Relaxed structures from a DFT study of Sb on Se's site at the coherent twin boundary on (111) in ZnSe (F-43m)

They can include metastable forms and reference structures, such as a clean host or a free molecule. Learned potentials proposed many of the starting structures, and made any amorphous part.

A guest at one site (SbSe119Zn120, charge -1), relaxed in r2SCAN:
240
Lattice="12.0207 -6.9402 0 0 13.8803 0 0 0 32.7394" pbc="T T T"
Se 6.004 -3.467 2.441
Se 9.998 -3.459 2.413
Se 0.001 0 2.422
Se 4.006 0 2.422
Se 8.008 0.004 2.441
Se 2.004 3.469 2.422
Se 6.03 3.481 2.413
Se 10.024 3.474 2.441
Se 0 6.932 2.441
Se 4.007 6.932 2.441
Se 8.02 6.944 2.441
Se 2.004 10.388 2.413
Zn 12.001 -4.615 3.231
Zn 4.027 2.325 3.231
Zn 2.004 12.7 3.231
Zn 8.01 -4.621 3.266
Zn 6.001 -1.151 3.274
Zn 10.01 -1.156 3.266
Zn 8.018 2.319 3.266
Zn 2.004 5.772 3.274
Zn 6.018 5.784 3.266
Zn 10.027 5.789 3.274
Zn 0.003 9.247 3.266
Zn 4.004 9.247 3.266
Se 8.01 -4.62 5.709
Se 12 -4.615 5.651
Se 10.01 -1.157 5.709
Se 5.998 -1.149 5.718
Se 4.028 2.325 5.651
Se 8.018 2.32 5.709
Se 2.004 5.768 5.718
Se 6.018 5.783 5.709
Se 10.031 5.791 5.718
Se 0.004 9.247 5.709
Se 4.003 9.247 5.709
Se 2.004 12.7 5.651
Zn 10.029 -5.766 6.547
Zn 8.002 -2.306 6.541
Zn 12.012 -2.333 6.547
Zn 2.003 1.157 6.488
Zn 5.998 1.174 6.547
Zn 10.018 1.157 6.533
Zn 4.017 4.608 6.547
Zn 8.026 4.634 6.541
Zn 2.004 8.083 6.541
Zn 6.011 8.097 6.533
Zn 0.022 11.568 6.547
Zn 3.986 11.569 6.547
Se 7.999 -2.305 8.997
Se 11.98 -2.275 9
Sb 2.004 1.157 9.001
Se 6.065 1.173 9
Se 10.018 1.156 8.99
Se 8.029 4.635 8.997
Se 12.008 4.572 9
Se 4.049 4.665 9
Se 2.004 8.079 8.997
Se 6.011 8.097 8.99
Se 9.964 8.114 9
Se 4.019 11.512 9
Zn 11.98 -4.604 9.84
Zn 5.985 -1.142 9.794
Zn 9.994 -1.141 9.812
Zn 4.048 2.337 9.84
Zn 8.04 2.325 9.812
Zn 12.018 2.284 9.812
Zn 2.004 5.754 9.794
Zn 6.034 5.8 9.812
Zn 10.043 5.798 9.794
Zn 4.009 9.225 9.812
Zn 7.988 9.266 9.812
Zn 2.003 12.677 9.84
Se 8.004 -4.616 12.276
Se 11.984 -4.606 12.322
Se 6 -1.151 12.263
Se 10.003 -1.154 12.276
Se 4.044 2.334 12.322
Se 8.024 2.324 12.276
Se 2.004 5.772 12.263
Se 6.025 5.786 12.276
Se 10.028 5.789 12.263
Se 0.004 9.24 12.276
Se 4.003 9.24 12.276
Se 2.004 12.681 12.322
Zn 5.998 -3.464 13.075
Zn 9.999 -3.459 13.117
Zn 0.014 0.008 13.076
Zn 3.994 0.008 13.076
Zn 8.002 0.007 13.075
Zn 2.004 3.454 13.076
Zn 6.029 3.481 13.116
Zn 10.03 3.476 13.075
Zn 0 6.926 13.075
Zn 4.008 6.926 13.075
Zn 8.026 6.948 13.075
Zn 2.004 10.388 13.116
Se 6.004 -3.468 15.543
Se 8.009 0.004 15.543
Se 10.024 3.472 15.543
Se -0.001 6.933 15.543
Se 4.008 6.933 15.543
Se 8.019 6.944 15.543
Se 10.002 -3.462 15.575
Se -0.001 -0.001 15.551
Se 4.008 -0.001 15.551
Se 2.004 3.471 15.551
Se 6.026 3.479 15.575
Se 2.004 10.393 15.575
Zn 10.017 1.157 16.347
Zn 6.01 8.097 16.347
Zn 10.021 -5.782 16.359
Zn 4.004 -2.311 16.359
Zn 7.999 -2.305 16.364
Zn 2.004 1.157 16.355
Zn 6.007 1.158 16.359
Zn 0.001 4.623 16.359
Zn 4.006 4.623 16.359
Zn 8.029 4.635 16.364
Zn 2.004 8.079 16.364
Zn 0.003 11.569 16.359
Se 10.017 -5.783 18.821
Se 4.007 -2.314 18.821
Se 8.008 -2.31 18.824
Se 2.003 1.156 18.819
Se 6.011 1.157 18.821
Se 10.017 1.156 18.811
Se 0 4.627 18.821
Se 4.007 4.627 18.821
Se 8.02 4.63 18.824
Se 2.003 8.089 18.824
Se 6.01 8.097 18.811
Se 0 11.566 18.821
Zn 8.012 -4.627 19.627
Zn 2.003 -1.157 19.629
Zn 6.006 -1.155 19.635
Zn 10.016 -1.156 19.627
Zn 0 2.313 19.629
Zn 4.007 2.313 19.629
Zn 8.016 2.314 19.627
Zn 2.003 5.778 19.635
Zn 6.012 5.784 19.627
Zn 10.021 5.786 19.635
Zn 0 9.251 19.627
Zn 4.007 9.251 19.627
Se 8.013 -4.627 22.085
Se 2.003 -1.157 22.087
Se 6.009 -1.156 22.091
Se 10.017 -1.156 22.085
Se 0 2.313 22.087
Se 4.007 2.313 22.087
Se 8.015 2.313 22.085
Se 2.003 5.782 22.091
Se 6.011 5.784 22.085
Se 10.018 5.784 22.091
Se 0 9.252 22.085
Se 4.007 9.252 22.085
Zn 10.016 -3.47 22.905
Zn 0.001 0.001 22.907
Zn 4.005 0.001 22.907
Zn 8.014 0.001 22.906
Zn 2.003 3.468 22.907
Zn 6.011 3.47 22.905
Zn 10.018 3.469 22.906
Zn -0.001 6.94 22.906
Zn 4.008 6.94 22.906
Zn 8.013 6.941 22.906
Zn 2.003 10.409 22.905
Zn 6.01 10.409 22.906
Se 6.01 -3.471 25.365
Se 10.016 -3.47 25.365
Se 0.001 0 25.366
Se 4.006 0 25.366
Se 8.014 0.001 25.365
Se 2.003 3.469 25.366
Se 6.011 3.47 25.365
Se 10.018 3.469 25.365
Se -0.001 6.939 25.365
Se 4.008 6.939 25.365
Se 8.014 6.941 25.365
Se 2.003 10.409 25.365
Zn 8.013 -4.627 26.186
Zn 2.004 -1.158 26.185
Zn 6.01 -1.157 26.182
Zn 10.016 -1.156 26.186
Zn -0.001 2.314 26.185
Zn 4.008 2.314 26.185
Zn 8.015 2.314 26.186
Zn 2.003 5.782 26.182
Zn 6.011 5.784 26.186
Zn 10.018 5.784 26.182
Zn 0 9.252 26.186
Zn 4.007 9.252 26.186
Se 8.012 -4.626 28.635
Se 2.003 -1.158 28.633
Se 6.008 -1.156 28.63
Se 10.015 -1.156 28.635
Se -0.001 2.314 28.633
Se 4.008 2.314 28.633
Se 8.016 2.314 28.635
Se 2.003 5.781 28.63
Se 6.012 5.784 28.635
Se 10.02 5.785 28.63
Se 0 9.251 28.635
Se 4.007 9.251 28.635
Zn 10.016 -5.783 29.454
Zn 4.007 -2.315 29.454
Zn 8.01 -2.311 29.454
Zn 2.004 1.156 29.455
Zn 6.012 1.157 29.454
Zn 10.017 1.156 29.462
Zn -0.001 4.627 29.454
Zn 4.008 4.627 29.454
Zn 8.018 4.629 29.454
Zn 2.004 8.092 29.454
Zn 6.01 8.097 29.462
Zn 0 11.565 29.454
Se 10.016 -5.782 31.899
Se 8.004 -2.308 31.899
Se 12.018 -2.313 31.899
Se 2.004 1.157 31.899
Se 6.012 1.158 31.899
Se 10.017 1.157 31.91
Se 4.009 4.627 31.899
Se 8.024 4.632 31.899
Se 2.004 8.085 31.899
Se 6.01 8.097 31.91
Se 0.001 11.565 31.899
Se 4.006 11.565 31.899
Zn 6.007 -3.469 32.736
Zn 10.008 -3.465 32.714
Zn 4.009 -0.001 32.723
Zn 8.011 0.002 32.736
Zn 2.004 3.472 32.723
Zn 6.02 3.475 32.714
Zn 10.021 3.471 32.736
Zn -0.001 6.936 32.736
Zn 4.008 6.936 32.736
Zn 8.017 6.943 32.736
Zn 12.019 6.939 32.723
Zn 2.004 10.399 32.714

A guest at one site (SbSe119Zn120, charge -1), relaxed in r2SCAN:
240
Lattice="12.0207 -6.9402 0 0 13.8803 0 0 0 32.7394" pbc="T T T"
Zn 0.008 0.004 0.001
Zn 8.006 0.005 0.001
Zn 4.007 6.932 0.001
Se 10.016 -3.466 2.437
Se 0.007 0.004 2.445
Se 4.007 -0.028 2.383
Se 8.008 0.004 2.445
Se 12.016 -0.001 2.437
Se 1.98 3.484 2.383
Se 6.035 3.484 2.383
Se 10.019 3.474 2.437
Se 4.007 6.933 2.445
Se 8.019 6.94 2.437
Se 2.006 10.407 2.437
Se 6.008 10.407 2.437
Zn 4.007 2.313 3.202
Zn 8.014 -4.627 3.253
Zn 2.018 -1.152 3.271
Zn 5.996 -1.152 3.271
Zn 10.011 -1.153 3.267
Zn 0.011 2.324 3.271
Zn 8.003 2.324 3.271
Zn 2 5.769 3.271
Zn 6.014 5.769 3.271
Zn 10.024 5.787 3.267
Zn 4.007 9.246 3.267
Zn 0 9.254 3.253
Se 8.014 -4.626 5.703
Se 11.966 -4.635 5.719
Se 6.045 -1.199 5.719
Se 10.028 -1.162 5.719
Sb 4.007 2.313 5.708
Se 8.069 2.306 5.719
Se 1.984 5.835 5.719
Se 6.031 5.835 5.718
Se 10.008 5.778 5.719
Se 0 9.253 5.703
Se 4.007 9.265 5.719
Se 1.97 12.68 5.719
Zn 4.007 -2.292 6.528
Zn 8.033 -2.332 6.531
Zn 1.962 1.133 6.547
Zn 6.052 1.133 6.547
Zn 10.043 1.15 6.532
Zn 0.019 4.616 6.528
Zn 7.996 4.616 6.528
Zn 12.002 4.608 6.531
Zn 4.008 4.674 6.547
Zn 1.997 8.122 6.531
Zn 6.018 8.123 6.532
Zn 9.992 8.09 6.532
Se 4.007 -2.304 9.003
Se 8.021 -2.318 9.002
Se 1.973 1.139 9.039
Se 6.041 1.139 9.039
Se 10.025 1.153 9.003
Se 0.008 4.622 9.003
Se 8.006 4.622 9.003
Se 12.014 4.622 9.002
Se 4.007 4.662 9.039
Se 2.003 8.105 9.002
Se 6.011 8.105 9.003
Se 10.01 8.093 9.003
Zn 8.014 -4.627 9.815
Zn 12.014 -4.631 9.827
Zn 6.018 -1.16 9.827
Zn 10.026 -1.162 9.807
Zn 4.007 2.314 9.763
Zn 8.021 2.309 9.827
Zn 2.004 5.792 9.827
Zn 6.01 5.792 9.827
Zn 10.009 5.778 9.807
Zn 0 9.254 9.815
Zn 4.007 9.264 9.807
Zn 1.996 12.72 9.827
Se 8.014 -4.627 12.279
Se 12.014 -4.622 12.289
Se 6.01 -1.165 12.289
Se 10.016 -1.155 12.274
Se 4.007 2.314 12.255
Se 8.021 2.318 12.289
Se 1.996 5.788 12.289
Se 6.018 5.788 12.289
Se 10.019 5.785 12.274
Se 0 9.254 12.279
Se 4.007 9.252 12.274
Se 2.004 12.715 12.289
Zn 10.013 -3.465 13.091
Zn 0.002 0.001 13.083
Zn 4.007 0.009 13.078
Zn 8.013 0.001 13.083
Zn 12.015 0.002 13.091
Zn 2.011 3.466 13.078
Zn 6.003 3.466 13.078
Zn 10.022 3.475 13.091
Zn 4.007 6.939 13.083
Zn 8.02 6.942 13.091
Zn 2.005 10.404 13.091
Zn 6.009 10.404 13.091
Se 0 0 15.547
Se 4.007 0.001 15.543
Se 8.014 0 15.547
Se 2.005 3.47 15.543
Se 6.01 3.47 15.543
Se 4.007 6.94 15.547
Se 10.015 -3.468 15.551
Se 12.018 0.001 15.551
Se 10.02 3.472 15.551
Se 8.017 6.941 15.551
Se 2.004 10.408 15.551
Se 6.01 10.408 15.551
Zn 10.02 -5.782 16.36
Zn 4.007 -2.311 16.355
Zn 8.012 -2.312 16.36
Zn 2.005 1.157 16.356
Zn 6.009 1.157 16.356
Zn 10.015 1.158 16.36
Zn 0.002 4.626 16.355
Zn 4.007 4.626 16.356
Zn 8.012 4.626 16.355
Zn 2.004 8.095 16.36
Zn 6.01 8.095 16.36
Zn 0.002 11.569 16.36
Se 10.018 -5.783 18.817
Se 4.007 -2.313 18.814
Se 8.013 -2.313 18.817
Se 2.004 1.157 18.814
Se 6.01 1.157 18.814
Se 10.017 1.157 18.817
Se 0.001 4.627 18.814
Se 4.007 4.627 18.814
Se 8.013 4.627 18.814
Se 2.004 8.096 18.817
Se 6.01 8.096 18.817
Se 0.001 11.567 18.817
Zn 8.014 -4.627 19.629
Zn 2.004 -1.156 19.629
Zn 6.01 -1.156 19.629
Zn 10.018 -1.157 19.629
Zn 0.001 2.314 19.629
Zn 4.007 2.314 19.628
Zn 8.013 2.314 19.629
Zn 2.003 5.783 19.629
Zn 6.01 5.783 19.629
Zn 10.016 5.783 19.629
Zn 0 9.254 19.629
Zn 4.007 9.255 19.629
Se 8.014 -4.627 22.083
Se 2.004 -1.157 22.082
Se 6.01 -1.157 22.082
Se 10.018 -1.157 22.082
Se 0 2.314 22.082
Se 4.007 2.313 22.082
Se 8.014 2.314 22.082
Se 2.003 5.783 22.082
Se 6.011 5.783 22.082
Se 10.017 5.783 22.082
Se 0 9.254 22.083
Se 4.007 9.254 22.082
Zn 6.011 -3.471 22.907
Zn 10.017 -3.47 22.907
Zn 0 0 22.903
Zn 4.007 0 22.906
Zn 8.013 0 22.903
Zn 2.004 3.47 22.906
Zn 6.01 3.47 22.906
Zn 10.018 3.47 22.907
Zn 0 6.941 22.907
Zn 4.007 6.94 22.903
Zn 8.014 6.941 22.907
Zn 2.003 10.41 22.907
Se 10.016 -3.469 25.362
Se 0.002 0.001 25.357
Se 4.007 0 25.361
Se 8.012 0.001 25.357
Se 12.019 0.001 25.362
Se 2.003 3.47 25.361
Se 6.011 3.47 25.361
Se 10.019 3.471 25.362
Se 4.007 6.938 25.357
Se 8.015 6.941 25.362
Se 2.003 10.409 25.362
Se 6.01 10.409 25.362
Zn 8.014 -4.627 26.191
Zn 2.003 -1.157 26.184
Zn 6.011 -1.157 26.184
Zn 10.013 -1.154 26.183
Zn -0.001 2.314 26.184
Zn 4.007 2.314 26.186
Zn 8.015 2.314 26.184
Zn 2.003 5.784 26.184
Zn 6.011 5.784 26.184
Zn 10.021 5.786 26.183
Zn 4.007 9.249 26.183
Zn 0 9.254 26.191
Se 8.014 -4.627 28.637
Se 2.004 -1.158 28.628
Se 6.01 -1.158 28.628
Se 10.008 -1.151 28.627
Se -0.001 2.315 28.628
Se 4.007 2.314 28.63
Se 8.015 2.315 28.628
Se 2.002 5.784 28.628
Se 6.012 5.784 28.628
Se 10.027 5.789 28.627
Se 4.007 9.243 28.627
Se 0 9.254 28.637
Zn 12.012 -2.308 29.442
Zn 8.023 4.632 29.442
Zn 4.007 11.556 29.442
Zn 10.02 -5.781 29.463
Zn 8.01 -2.312 29.463
Zn 2.002 1.156 29.454
Zn 6.012 1.156 29.454
Zn 10.015 1.159 29.463
Zn 4.007 4.629 29.454
Zn 2.003 8.093 29.463
Zn 6.011 8.094 29.463
Zn 0.004 11.568 29.463
Se 10.023 -5.779 31.907
Se 8.008 -2.311 31.907
Se 12.001 -2.302 31.88
Se 2.004 1.157 31.893
Se 6.01 1.157 31.893
Se 10.012 1.161 31.907
Se 4.007 4.626 31.893
Se 8.033 4.638 31.88
Se 2.003 8.09 31.907
Se 6.011 8.09 31.907
Se 4.007 11.545 31.88
Se 0.006 11.57 31.907
Zn 10.014 -3.465 32.734
Zn 4.007 -0.025 32.701
Zn 12.014 0.001 32.734
Zn 1.982 3.483 32.701
Zn 6.032 3.483 32.701
Zn 10.021 3.476 32.734
Zn 8.02 6.941 32.734
Zn 2.006 10.405 32.734
Zn 6.008 10.405 32.734

A guest at one site (SbSe119Zn120, charge -1), relaxed in r2SCAN:
240
Lattice="12.0207 -6.9402 0 0 13.8803 0 0 0 32.7394" pbc="T T T"
Se 10.013 -3.467 2.432
Se 0.002 0 2.435
Se 4.007 0 2.432
Se 8.013 0 2.435
Se 12.016 0.002 2.432
Se 2.004 3.47 2.432
Se 6.011 3.47 2.432
Se 10.022 3.473 2.432
Se 4.007 6.938 2.435
Se 8.02 6.942 2.432
Se 2.004 10.404 2.432
Se 6.01 10.404 2.432
Zn 8.014 -4.627 3.264
Zn 12.017 -4.623 3.253
Zn 6.009 -1.163 3.253
Zn 10.015 -1.156 3.265
Zn 4.007 2.313 3.267
Zn 8.018 2.318 3.253
Zn 1.998 5.784 3.253
Zn 6.017 5.784 3.253
Zn 10.02 5.784 3.264
Zn 0 9.253 3.264
Zn 4.007 9.251 3.264
Zn 2.006 12.717 3.253
Se 8.014 -4.627 5.708
Se 12.011 -4.621 5.693
Se 6.01 -1.169 5.693
Se 10.017 -1.156 5.709
Se 4.007 2.313 5.703
Se 8.025 2.32 5.693
Se 1.993 5.789 5.693
Se 6.022 5.789 5.693
Se 10.019 5.784 5.708
Se 0 9.253 5.708
Se 4.007 9.252 5.708
Se 2.004 12.711 5.693
Zn 10.018 -5.783 6.543
Zn 4.007 -2.313 6.546
Zn 8.014 -2.313 6.543
Zn 1.987 1.147 6.512
Zn 6.028 1.147 6.512
Zn 10.017 1.157 6.543
Zn 0.001 4.626 6.546
Zn 4.007 4.646 6.512
Zn 8.014 4.626 6.546
Zn 2.004 8.096 6.543
Zn 6.011 8.096 6.543
Zn 0.001 11.567 6.543
Se 1.98 1.143 8.94
Se 6.034 1.143 8.94
Se 4.007 4.654 8.94
Se 4.007 -2.308 8.995
Se 8.016 -2.314 8.991
Se 10.019 1.155 8.991
Se 0.006 4.624 8.995
Se 8.009 4.624 8.995
Se 12.019 4.626 8.991
Se 2.004 8.099 8.991
Se 6.01 8.099 8.991
Se 10.016 8.095 8.991
Zn 8.014 -4.627 9.812
Zn 10.023 -1.16 9.818
Zn 2.002 -1.143 9.827
Zn 6.012 -1.143 9.827
Zn 0.012 2.304 9.827
Zn 4.007 2.313 9.768
Zn 8.003 2.305 9.827
Zn 2.017 5.777 9.827
Zn 5.998 5.777 9.827
Zn 10.013 5.78 9.818
Zn 0.001 9.253 9.812
Zn 4.007 9.259 9.818
Se 8.014 -4.627 12.262
Se 11.967 -4.617 12.273
Se 6.028 -1.208 12.273
Se 10.007 -1.151 12.269
Sb 4.007 2.313 12.273
Se 8.068 2.324 12.273
Se 1.968 5.824 12.273
Se 6.046 5.825 12.273
Se 10.029 5.789 12.269
Se 4.007 9.241 12.268
Se 0.001 9.253 12.262
Se 1.986 12.672 12.273
Zn 9.993 -3.461 13.081
Zn 0.019 0.011 13.071
Zn 4.007 -0.049 13.104
Zn 7.995 0.011 13.071
Zn 12.001 0.016 13.081
Zn 1.962 3.494 13.104
Zn 6.053 3.494 13.104
Zn 10.043 3.479 13.081
Zn 4.007 6.918 13.071
Zn 8.035 6.956 13.081
Zn 2 10.384 13.081
Zn 6.015 10.384 13.081
Se 10.008 -3.46 15.547
Se 0.009 0.005 15.538
Se 8.006 0.005 15.539
Se 12.008 0.002 15.547
Se 10.027 3.48 15.547
Se 4.007 6.93 15.539
Se 8.027 6.943 15.547
Se 2.008 10.397 15.547
Se 6.006 10.397 15.547
Se 4.007 -0.043 15.589
Se 1.967 3.491 15.589
Se 6.048 3.491 15.589
Zn 10.028 -5.776 16.348
Zn 8.002 -2.309 16.348
Zn 2.018 1.165 16.345
Zn 5.996 1.165 16.345
Zn 10.007 1.164 16.348
Zn 4.007 4.61 16.345
Zn 2.002 8.084 16.348
Zn 6.012 8.084 16.348
Zn 0.012 11.572 16.348
Zn 12.003 -2.304 16.387
Zn 8.032 4.637 16.387
Zn 4.007 11.546 16.387
Se 10.022 -5.78 18.815
Se 8.008 -2.312 18.815
Se 12.006 -2.305 18.846
Se 2.003 1.156 18.82
Se 6.011 1.156 18.82
Se 10.013 1.16 18.815
Se 4.007 4.627 18.82
Se 8.029 4.635 18.846
Se 2.003 8.09 18.815
Se 6.012 8.09 18.815
Se 4.007 11.549 18.846
Se 0.006 11.569 18.815
Zn 8.014 -4.627 19.62
Zn 2.007 -1.154 19.629
Zn 6.008 -1.154 19.629
Zn 10.003 -1.149 19.636
Zn 0.004 2.314 19.629
Zn 4.007 2.313 19.625
Zn 8.01 2.314 19.629
Zn 2.005 5.779 19.629
Zn 6.01 5.779 19.629
Zn 10.032 5.791 19.636
Zn 4.007 9.236 19.636
Zn 0 9.253 19.62
Se 8.014 -4.627 22.083
Se 2.004 -1.157 22.092
Se 6.011 -1.157 22.092
Se 10.012 -1.154 22.095
Se 0 2.313 22.092
Se 4.007 2.313 22.089
Se 8.014 2.313 22.092
Se 2.003 5.783 22.092
Se 6.011 5.783 22.092
Se 10.023 5.786 22.095
Se 4.007 9.246 22.095
Se 0 9.253 22.083
Zn 10.016 -3.47 22.904
Zn 0.004 0.002 22.911
Zn 4.007 0 22.905
Zn 8.01 0.002 22.911
Zn 2.004 3.469 22.905
Zn 6.01 3.469 22.905
Zn 10.019 3.47 22.904
Zn -0.001 6.941 22.904
Zn 4.007 6.935 22.911
Zn 8.015 6.941 22.903
Zn 2.003 10.409 22.904
Zn 6.011 10.409 22.904
Se 6.011 -3.471 25.368
Se 10.017 -3.47 25.368
Se 0.001 0 25.373
Se 4.007 0 25.369
Se 8.013 0 25.373
Se 2.004 3.47 25.369
Se 6.01 3.47 25.369
Se 10.018 3.47 25.368
Se 0 6.94 25.368
Se 4.007 6.938 25.373
Se 8.014 6.94 25.368
Se 2.003 10.409 25.368
Zn 8.014 -4.627 26.185
Zn 2.005 -1.158 26.185
Zn 6.009 -1.158 26.185
Zn 10.018 -1.157 26.184
Zn 0 2.314 26.185
Zn 4.007 2.313 26.185
Zn 8.014 2.314 26.185
Zn 2.002 5.782 26.185
Zn 6.012 5.782 26.185
Zn 10.017 5.783 26.184
Zn 0 9.253 26.185
Zn 4.007 9.253 26.184
Se 8.014 -4.627 28.637
Se 2.004 -1.157 28.638
Se 6.01 -1.157 28.638
Se 10.017 -1.157 28.637
Se 0 2.314 28.638
Se 4.007 2.313 28.638
Se 8.014 2.314 28.638
Se 2.003 5.783 28.638
Se 6.011 5.783 28.638
Se 10.018 5.783 28.637
Se 0 9.253 28.637
Se 4.007 9.253 28.637
Zn 10.018 -5.784 29.455
Zn 4.007 -2.314 29.457
Zn 8.014 -2.314 29.455
Zn 2.004 1.156 29.455
Zn 6.011 1.156 29.455
Zn 10.017 1.156 29.455
Zn 0 4.627 29.457
Zn 4.007 4.627 29.455
Zn 8.015 4.627 29.457
Zn 2.004 8.096 29.455
Zn 6.011 8.096 29.455
Zn 0.001 11.567 29.455
Se 10.019 -5.783 31.904
Se 4.007 -2.315 31.906
Se 8.012 -2.313 31.904
Se 2.004 1.156 31.905
Se 6.011 1.156 31.905
Se 10.016 1.158 31.904
Se 0 4.627 31.906
Se 4.007 4.627 31.905
Se 8.015 4.627 31.906
Se 2.003 8.095 31.904
Se 6.011 8.095 31.904
Se 0.002 11.567 31.904
Zn 10.015 -3.469 32.726
Zn 0 0 32.729
Zn 4.007 0 32.727
Zn 8.014 0 32.729
Zn 12.019 0.001 32.726
Zn 2.004 3.47 32.727
Zn 6.01 3.47 32.727
Zn 10.02 3.471 32.726
Zn 4.007 6.94 32.729
Zn 8.017 6.941 32.726
Zn 2.004 10.407 32.726
Zn 6.01 10.407 32.726
